Relaxed structures: amorphous SiO2/HfO2 with an oxide layer of 50% Tc and 50% Zr

Each slab has the added oxide between SiO2 below and HfO2 above. Learned potentials melted, quenched and relaxed it. DFT then relaxed only its middle, for up to 12 steps.

A slab (Hf24O118Si24Tc4Zr4), relaxed in r2SCAN:
174
Lattice="10.5 0 0 0 10.5 0 0 0 31" pbc="T T F"
O 7.371 4.934 5.408
O 4.651 5.591 5.38
O 9.384 2.866 5.65
O 2.756 3.813 5.616
O 6.246 7.569 5.595
O 1.428 1.684 5.655
O 9.777 0.232 5.919
Si 6.162 5.963 5.897
O 4.251 1.66 6.082
Si 10.389 1.69 6.223
Si 8.045 3.649 6.236
Si 3.29 5.213 6.199
O 2.093 6.323 6.211
O 6.211 10.37 6.221
Si 2.782 2.344 6.304
O 6.855 2.518 6.26
O 8.3 8.687 6.368
Si 6.706 8.83 6.54
O 0.492 8.458 6.558
Si 5.757 1.38 6.695
Si 9.676 9.382 6.803
Si 1.117 7.121 7.249
O 6.214 5.723 7.502
O 8.59 4.231 7.676
O 3.717 4.89 7.729
O 10.267 6.33 7.735
O 10.495 1.789 7.855
O 2.528 2.356 7.923
O 6.161 8.542 8.037
O 5.701 1.542 8.308
O 9.468 9.701 8.374
O 0.676 4.146 8.54
Si 9.78 4.975 8.501
Si 5.046 5.304 8.534
O 2.06 7.514 8.521
Si 1.121 2.605 8.697
O 5.696 4.081 9.304
O 4.783 6.646 9.387
Si 5.901 7.826 9.477
Si 5.704 2.509 9.59
Si 9.917 9.624 9.949
O 9.198 5.067 9.979
O 7.157 7.039 10.145
Si 1.651 7.709 10.08
O 0.975 9.177 10.121
O 1.224 2.327 10.274
O 7.045 2.257 10.451
O 4.417 2.351 10.583
O 5.348 8.889 10.559
O 3.127 4.875 10.667
O 0.664 6.576 10.652
O 9.051 8.536 10.717
O 9.69 0.454 10.841
O 2.932 7.571 11.083
Si 10.069 5.555 11.251
Si 3.798 3.577 11.447
Si 8.047 7.518 11.428
Si 1.131 2.89 11.808
O 6.605 0.142 11.878
Si 7.073 1.637 11.926
O 0.287 4.282 11.932
Tc 3.595 6.168 12.103
O 8.969 6.368 12.125
Si 5.835 9.249 12.077
O 4.752 4.558 12.347
Si 9.734 0.798 12.445
O 2.632 2.987 12.381
O 7.057 8.234 12.485
O 8.487 1.842 12.64
O 0.487 1.768 12.74
O 4.878 6.935 12.844
O 6.045 2.432 12.952
O 4.611 9.477 13.071
O 2.443 5.93 13.274
O 9.771 10.15 13.548
O 7.324 4.941 13.784
O 2.185 10.243 14.041
Tc 6.549 3.562 14.287
Si 3.674 9.684 14.412
O 3.439 8.238 15.089
Zr 0.557 10.281 15.147
O 5.113 3.946 15.159
O 7.601 2.745 15.321
O 4.386 0.283 15.365
O 1.432 3.586 16.189
O 0.775 8.694 16.191
O 9.933 1.355 16.266
O 8.741 6.043 16.373
O 1.813 0.953 16.567
O 7.671 8.554 16.684
O 6.158 6.339 16.788
Hf 2.515 7.771 16.79
O 3.254 5.922 16.882
Tc 0.859 2.352 17.139
Zr 4.846 4.82 17.137
O 6.471 0.913 17.232
Zr 4.55 0.855 17.268
Tc 7.769 7.012 17.348
O 6.818 3.712 17.647
O 3.651 9.194 17.603
Hf 8.143 1.844 17.677
O 4.02 2.923 17.756
O 9.81 3.22 17.81
O 9.173 7.43 18.556
O 9.213 0.383 18.739
O 1.523 2.478 18.802
O 1.672 7.83 18.851
O 6.951 6.592 19.129
O 4.854 5.174 19.186
O 4.507 0.287 19.251
O 1.627 4.945 19.405
Zr 10.271 8.996 19.363
O 1.464 10.346 19.389
Hf 6.867 4.146 19.595
Hf 3.116 9.233 19.569
O 7.858 2.323 19.65
Hf 3.371 3.758 19.71
Hf 10.348 3.943 19.835
O 8.722 4.995 19.815
O 5.306 2.932 20.277
O 8.453 9.09 20.326
Hf 8.262 7.074 20.738
O 3.436 7.601 20.731
Hf 8.55 0.647 20.762
O 10.234 2.241 20.855
Hf 1.606 6.41 20.86
O 10.433 7.544 20.855
Hf 1.386 1.103 20.99
Hf 4.889 1.167 21.012
O 2.988 2.331 21.009
Hf 5.143 6.478 20.998
O 6.67 0.3 21.367
O 3.342 5.084 21.373
O 6.632 5.101 21.413
O 6.519 7.769 21.401
O 3.216 10.31 21.409
O 10.357 10.253 21.403
O 0.169 4.989 21.474
O 1.514 1.026 23.067
O 5.009 1.025 23.06
O 8.518 1.028 23.059
O 1.515 6.275 23.063
O 5.012 6.276 23.063
O 8.515 6.279 23.06
O 1.513 3.753 23.256
O 5.01 3.754 23.252
O 8.511 3.756 23.253
O 1.515 9.002 23.255
O 5.011 9.004 23.259
O 8.514 9.008 23.255
Hf 3.261 4.874 23.548
Hf 6.761 4.873 23.546
Hf 10.261 4.873 23.546
Hf 6.762 10.121 23.546
Hf 10.265 10.124 23.547
Hf 3.262 10.122 23.552
Hf 1.512 2.289 24.648
Hf 5.01 2.288 24.642
Hf 8.512 2.287 24.641
Hf 1.512 7.538 24.646
Hf 5.012 7.537 24.647
Hf 8.513 7.54 24.643
O 3.263 0.999 25.021
O 6.763 0.998 25.012
O 10.262 0.998 25.018
O 3.262 6.248 25.018
O 6.764 6.248 25.015
O 10.263 6.25 25.015
O 3.262 3.44 25.074
O 6.759 3.437 25.068
O 10.26 3.439 25.072
O 3.261 8.689 25.078
O 6.763 8.689 25.071
O 10.263 8.691 25.072

A slab (Hf24O118Si24Tc4Zr4), relaxed in r2SCAN:
174
Lattice="10.5 0 0 0 10.5 0 0 0 31" pbc="T T F"
O 0.847 8.879 5.18
O 0.932 1.259 5.396
O 0.265 6.257 5.507
O 2.784 7.264 5.523
Si 1.23 7.497 5.951
Si 0.783 10.255 6.032
O 1.045 3.868 6.101
O 5.348 8.243 6.133
O 8.918 4.305 6.17
O 4.71 5.647 6.26
Si 10.377 4.962 6.414
Si 4.135 7.156 6.38
Si 1.398 2.364 6.525
O 9.794 10.191 6.628
O 8.168 1.87 6.751
O 2.973 2.084 6.827
O 4.761 0.127 6.917
O 6.418 3.913 6.948
O 2.071 10.156 7.05
Si 7.937 3.423 7.124
O 7.31 9.97 7.133
Si 5.804 9.42 7.201
Si 8.584 0.428 7.375
Si 3.33 0.616 7.456
Si 5.347 4.935 7.576
O 1.03 7.616 7.58
O 0.608 2.029 7.906
O 3.703 7.353 7.938
O 10.328 5.417 7.976
O 4.253 4.157 8.485
O 5.888 6.121 8.598
O 8.192 3.64 8.698
Si 0.256 6.779 8.745
O 5.713 8.797 8.705
O 9.165 0.664 8.897
Si 4.938 7.411 8.995
O 3.46 0.611 9.064
O 9.28 7.307 9.243
Si 10.473 1.544 9.313
Si 3.512 4.075 9.911
O 2.389 5.202 9.936
O 1.152 7.226 10.051
O 1.064 0.705 10.185
O 10.152 2.867 10.186
Si 8.749 3.673 10.207
Si 2.628 1.102 10.323
O 2.776 2.703 10.267
O 4.005 7.324 10.352
Si 8.432 6.768 10.52
O 8.86 5.192 10.728
Si 2.542 6.652 10.662
O 6.909 7.133 10.654
O 7.84 2.806 11.22
O 4.478 4.456 11.164
O 3.353 0.462 11.62
O 9.172 7.521 11.859
O 5.96 1.283 12.119
O 2.444 6.568 12.283
Si 7.028 2.449 12.548
Si 4.441 1.095 12.635
Si 4.596 4.04 12.706
O 3.84 2.596 12.954
O 6.151 3.758 12.961
Tc 9.47 7.953 13.567
O 4.526 0.166 13.948
O 7.866 2.14 13.897
O 4.152 5.109 13.876
O 0.654 7.808 13.903
O 8.983 9.527 13.882
O 1.37 3.187 14.183
Zr 2.638 6.683 14.222
O 8.642 6.924 14.593
O 3.063 8.571 14.591
O 2.214 0.749 14.923
Si 3.418 10.089 14.977
Si 2.403 2.331 15.117
O 6.887 4.777 15.248
Si 0.714 4.143 15.348
O 1.285 5.612 15.261
O 3.811 2.902 15.539
Zr 7.87 3.183 15.617
O 9.688 4.013 15.648
Hf 5.016 4.494 15.813
O 3.743 6 16.411
O 1.519 3.084 16.515
O 6.545 8.961 16.523
O 3.917 10.105 16.485
O 6.083 2.774 16.656
O 8.175 0.467 17.418
O 9.412 8.542 17.387
O 1.471 9.388 17.519
O 8.323 3.075 17.84
O 5.706 5.052 17.776
Tc 6.857 9.989 17.796
O 2.58 1.326 18.075
O 5.511 0.537 18.207
O 4.279 8.139 18.321
Tc 2.073 3.005 18.411
Hf 4.192 6.229 18.371
Hf 3.554 9.939 18.388
Zr 6.405 3.348 18.549
O 3.597 3.819 18.467
Tc 0.151 8.833 18.465
O 0.937 4.429 18.716
O 0.429 2.101 19.141
O 0.528 7.299 19.122
Zr 9.503 3.754 19.345
O 7.078 9.116 19.326
O 7.63 4.718 19.506
O 9.927 9.837 19.777
O 2.858 6.127 19.858
O 1.987 9.78 20.033
O 4.508 9.831 20.316
O 2.537 2.538 20.358
O 5.864 2.482 20.461
O 5.532 6.047 20.467
Hf 1.12 0.971 20.692
O 8.922 2.489 20.76
O 9.642 5.402 20.754
Hf 0.993 6.266 21.019
Hf 7.52 5.783 21.161
Hf 6.225 9.36 21.274
O 7.695 7.917 21.539
O 7.697 0.155 21.695
Hf 4.044 2.302 21.693
Hf 3.868 5.951 21.676
Hf 3.216 9.332 21.822
Hf 9.256 9.298 21.792
Hf 7.378 2.296 21.886
O 1.976 4.879 21.874
O 2.421 7.55 21.9
O 2.599 0.77 22.103
O 10.418 0.457 22.195
O 10.401 7.73 22.17
O 4.953 7.998 22.217
O 5.29 0.732 22.299
O 4.639 4.126 22.258
O 7.348 4.234 22.301
O 3.795 2.452 23.87
O 9.043 2.451 23.866
O 3.79 5.944 23.872
O 9.04 5.944 23.873
O 3.794 9.443 23.873
O 9.042 9.441 23.872
O 1.068 2.447 24.067
O 6.319 2.446 24.062
O 1.066 5.946 24.075
O 6.317 5.945 24.069
O 1.068 9.443 24.069
O 6.318 9.444 24.067
Hf 5.206 0.696 24.355
Hf 10.456 0.696 24.353
Hf 5.202 4.195 24.355
Hf 10.453 4.195 24.359
Hf 5.203 7.693 24.356
Hf 10.453 7.695 24.362
Hf 2.54 2.446 25.454
Hf 7.79 2.446 25.45
Hf 2.539 5.944 25.458
Hf 7.788 5.944 25.457
Hf 2.539 9.444 25.457
Hf 7.788 9.444 25.454
O 3.833 0.697 25.825
O 9.082 0.698 25.82
O 3.831 4.195 25.828
O 9.082 4.194 25.83
O 3.83 7.694 25.827
O 9.08 7.695 25.832
O 1.393 0.696 25.88
O 6.643 0.697 25.88
O 1.39 4.194 25.886
O 6.641 4.194 25.88
O 1.39 7.697 25.889
O 6.64 7.696 25.882
